Relaxed structures: monolayer BiOBr on NiAl(110)

The learned potential PET-MAD placed the sheet on the contact. DFT then relaxed the sheet and the contact's outer planes.

The sheet on a slab of the contact (Al20Bi6Br6Ni20O6), relaxed in r2SCAN+rVV10:
58
Lattice="3.8985 3.8985 0 -7.7969 3.8985 0 0 0 31.3293" pbc="T T F"
Al 0 0 6.923
Al 1.949 1.949 6.923
Al -2.924 2.924 6.923
Al -0.975 4.873 6.923
Ni -0.487 2.437 7.11
Ni -5.36 3.411 7.11
Ni 1.462 4.386 7.11
Ni -3.411 5.36 7.11
Ni 0.975 0.975 9.068
Al -1.462 1.462 9.061
Ni -3.899 1.949 9.068
Ni 2.924 2.924 9.068
Al 0.487 3.411 9.061
Ni -1.949 3.899 9.068
Al -4.386 4.386 9.061
Al -2.437 6.335 9.061
Al 0 0 11.106
Al 1.949 1.949 11.106
Ni -0.487 2.437 11.108
Al -2.924 2.924 11.106
Ni -5.36 3.411 11.108
Ni 1.462 4.386 11.108
Al -0.975 4.873 11.106
Ni -3.411 5.36 11.108
Ni 0.975 0.975 13.143
Ni -3.899 1.949 13.143
Ni 2.924 2.924 13.143
Ni -1.949 3.899 13.143
Al -1.462 1.462 13.157
Al 0.487 3.411 13.157
Al -4.386 4.386 13.157
Al -2.437 6.335 13.157
Ni -0.488 2.434 15.107
Ni -5.358 3.413 15.113
Ni 1.464 4.388 15.115
Ni -3.414 5.36 15.107
Al 0 0.001 15.282
Al -2.924 2.925 15.294
Al -0.974 4.874 15.278
Al -5.847 5.848 15.281
Br -6.329 3.526 18.737
Br -2.433 3.521 18.738
Br 1.471 3.525 18.736
Bi -0.479 1.573 20.328
Bi -4.382 5.476 20.329
Bi -0.48 5.474 20.337
O -2.431 1.575 21.58
O 1.468 1.575 21.581
O -4.38 3.524 21.58
O -0.482 3.524 21.58
O 3.417 3.525 21.581
O -2.431 5.473 21.58
Bi -6.329 3.524 22.833
Bi -2.43 3.525 22.834
Bi 1.468 3.524 22.833
Br -0.481 1.575 24.422
Br -4.38 5.473 24.423
Br -0.482 5.473 24.423

The sheet on a slab of the contact (Al24Bi6Br6Ni24O6), relaxed in r2SCAN+rVV10:
66
Lattice="3.8985 3.8985 0 -7.7969 3.8985 0 0 0 33.3814" pbc="T T F"
Al -1.462 1.462 6.936
Al 0.487 3.411 6.936
Al -4.386 4.386 6.936
Al -2.437 6.335 6.936
Ni 0.975 0.975 7.134
Ni -3.899 1.949 7.134
Ni 2.924 2.924 7.134
Ni -1.949 3.899 7.134
Al 0 0 9.078
Al 1.949 1.949 9.078
Ni -0.487 2.437 9.078
Al -2.924 2.924 9.078
Ni -5.36 3.411 9.078
Ni 1.462 4.386 9.078
Al -0.975 4.873 9.078
Ni -3.411 5.36 9.078
Ni 0.975 0.975 11.11
Al -1.462 1.462 11.125
Ni -3.899 1.949 11.11
Ni 2.924 2.924 11.11
Al 0.487 3.411 11.125
Ni -1.949 3.899 11.11
Al -4.386 4.386 11.125
Al -2.437 6.335 11.125
Al 0 0 13.161
Al 1.949 1.949 13.161
Ni -0.487 2.437 13.177
Al -2.924 2.924 13.161
Ni -5.36 3.411 13.177
Ni 1.462 4.386 13.177
Al -0.975 4.873 13.161
Ni -3.411 5.36 13.177
Ni 0.975 0.975 15.205
Al -1.462 1.462 15.211
Ni -3.899 1.949 15.205
Ni 2.924 2.924 15.205
Al 0.487 3.411 15.211
Ni -1.949 3.899 15.205
Al -4.386 4.386 15.211
Al -2.437 6.335 15.211
Ni -0.489 2.434 17.153
Ni -5.357 3.413 17.16
Ni 1.464 4.389 17.162
Ni -3.414 5.36 17.154
Al 0 0.002 17.341
Al 1.95 1.949 17.34
Al -0.974 4.874 17.335
Al -2.923 2.925 17.355
Br -6.336 3.521 20.784
Br -2.438 3.514 20.782
Br 1.466 3.518 20.783
Bi -0.483 1.567 22.375
Bi -4.386 5.471 22.376
Bi -0.484 5.469 22.384
O -2.436 1.57 23.626
O 1.464 1.57 23.627
O -4.384 3.518 23.626
O -0.486 3.518 23.627
O 3.413 3.519 23.627
O -2.435 5.467 23.626
Bi -6.333 3.519 24.88
Bi -2.434 3.519 24.88
Bi 1.464 3.518 24.88
Br -0.486 1.569 26.469
Br -4.384 5.468 26.469
Br -0.486 5.467 26.469
